Relaxed structures: I4/mmm TiH2(112) on R-3m Ba2PCl(10-14)

3 cells of TiH2(112) on 1 of Ba2PCl(10-14), with [1-10] along [1-210]; the film is strained by +2.8% and −0.5% in the plane and −2.8% along its normal. The learned potential PET-MAD placed the film on the substrate, for up to three pairs of terminations. DFT then relaxed up to 6 Å on each side of the interface, with the rest of the substrate held and the rest of the film rigid, and the same atoms of each slab alone.

The interface (14 Ba, 7 Cl, 42 H, 7 P and 21 Ti atoms), relaxed in r2SCAN+rVV10:
91
Lattice="4.6446 0 0 0 9.1735 0 0 0 44.8" pbc="T T F"
Ba 2.32 2.247 6.833
Cl 0.004 8.939 6.936
P 4.64 4.255 6.953
Ba 2.319 6.428 7.01
Ba 4.641 4.469 10.049
Cl 2.324 2.025 10.098
P 2.32 6.609 10.136
Ba 0 8.75 10.248
Ba 2.322 6.79 13.313
Cl 0 4.354 13.416
P 0 8.941 13.416
Ba 2.322 1.918 13.518
Ba 0 9.142 16.576
P 2.322 2.119 16.679
Cl 2.322 6.706 16.679
Ba 0 4.269 16.782
Ba 2.322 2.32 19.84
P 0 4.47 19.942
Cl 0 9.057 19.942
Ba 2.322 6.621 20.045
Ba 4.637 4.639 23.062
Cl 2.314 2.161 23.208
P 2.314 6.802 23.21
Ba 4.636 8.908 23.388
Cl 4.627 4.439 26.275
Ba 2.305 6.809 26.416
Ba 2.305 2.163 26.491
P 4.627 9.11 26.694
H 1.09 2.85 28.704
H 3.516 2.85 28.705
H 1.092 6.049 28.689
H 3.514 6.049 28.69
Ti 4.625 4.463 28.87
H 1.192 9.031 28.945
H 3.414 9.031 28.944
Ti 4.625 1.247 28.997
Ti 4.625 7.65 28.997
Ti 2.303 2.911 30.266
H 1.151 4.436 30.309
H 3.455 4.436 30.308
Ti 2.303 5.959 30.253
H 1.177 1.39 30.416
H 3.428 1.39 30.416
H 1.177 7.479 30.411
H 3.429 7.479 30.41
Ti 2.303 9.023 30.39
H 1.164 5.931 31.849
H 3.441 5.932 31.85
Ti 4.625 1.377 31.933
H 1.161 2.901 31.852
H 3.444 2.901 31.852
Ti 4.625 4.419 31.891
Ti 4.625 7.459 31.928
H 1.124 9.001 31.918
H 3.482 9.001 31.918
H 1.158 1.329 33.399
H 3.447 1.329 33.399
Ti 2.303 2.858 33.399
H 1.158 4.387 33.399
H 3.447 4.387 33.399
Ti 2.303 5.916 33.399
H 1.158 7.445 33.399
H 3.447 7.445 33.399
Ti 2.303 8.974 33.399
Ti 4.625 1.267 34.873
H 1.155 2.801 34.902
H 3.452 2.801 34.901
Ti 4.625 4.324 34.873
H 1.155 5.859 34.902
H 3.452 5.859 34.901
Ti 4.625 7.382 34.873
H 1.155 8.916 34.902
H 3.452 8.917 34.901
H 1.227 1.249 36.31
H 3.385 1.248 36.309
H 1.227 4.307 36.31
H 3.385 4.306 36.309
H 1.227 7.365 36.31
H 3.385 7.364 36.309
Ti 2.306 2.777 36.469
Ti 2.306 5.835 36.469
Ti 2.306 8.893 36.469
Ti 4.627 1.248 37.58
Ti 4.627 4.306 37.58
Ti 4.627 7.364 37.58
H 1.085 2.775 38.017
H 3.526 2.774 38.013
H 1.085 5.832 38.017
H 3.526 5.832 38.013
H 1.085 8.89 38.017
H 3.526 8.889 38.013

The strained slab of I4/mmm TiH2(112) alone (42 H and 21 Ti atoms), relaxed in r2SCAN+rVV10:
63
Lattice="4.6446 0 0 0 9.1735 0 0 0 22.4" pbc="T T F"
H 1.092 2.884 6.562
H 3.5 2.884 6.563
H 1.092 5.942 6.562
H 3.5 5.942 6.563
H 1.092 8.999 6.562
H 3.5 8.999 6.563
Ti 4.619 1.355 6.945
Ti 4.619 4.413 6.945
Ti 4.619 7.471 6.945
Ti 2.296 2.881 8.087
Ti 2.296 5.939 8.087
Ti 2.296 8.997 8.087
H 1.211 1.352 8.242
H 3.382 1.352 8.242
H 1.211 4.41 8.242
H 3.382 4.41 8.242
H 1.211 7.468 8.242
H 3.382 7.468 8.242
Ti 4.618 1.347 9.706
H 1.161 2.873 9.69
H 3.432 2.873 9.69
Ti 4.618 4.405 9.706
H 1.161 5.931 9.69
H 3.432 5.931 9.69
Ti 4.618 7.463 9.706
H 1.161 8.989 9.69
H 3.432 8.989 9.69
H 1.152 1.329 11.205
H 3.441 1.329 11.206
Ti 2.296 2.858 11.206
H 1.152 4.387 11.205
H 3.441 4.387 11.206
Ti 2.296 5.916 11.206
H 1.152 7.445 11.205
H 3.441 7.445 11.206
Ti 2.296 8.974 11.206
Ti 4.618 1.267 12.679
H 1.149 2.8 12.708
H 3.446 2.801 12.707
Ti 4.618 4.324 12.679
H 1.149 5.858 12.708
H 3.446 5.859 12.707
Ti 4.618 7.382 12.679
H 1.149 8.916 12.708
H 3.446 8.917 12.707
H 1.22 1.249 14.117
H 3.378 1.248 14.116
H 1.22 4.307 14.117
H 3.378 4.306 14.116
H 1.22 7.364 14.117
H 3.378 7.364 14.116
Ti 2.299 2.777 14.275
Ti 2.299 5.835 14.275
Ti 2.299 8.892 14.275
Ti 4.621 1.248 15.386
Ti 4.621 4.306 15.386
Ti 4.621 7.364 15.386
H 1.078 2.774 15.823
H 3.519 2.773 15.819
H 1.078 5.832 15.823
H 3.519 5.831 15.819
H 1.078 8.89 15.823
H 3.519 8.889 15.819
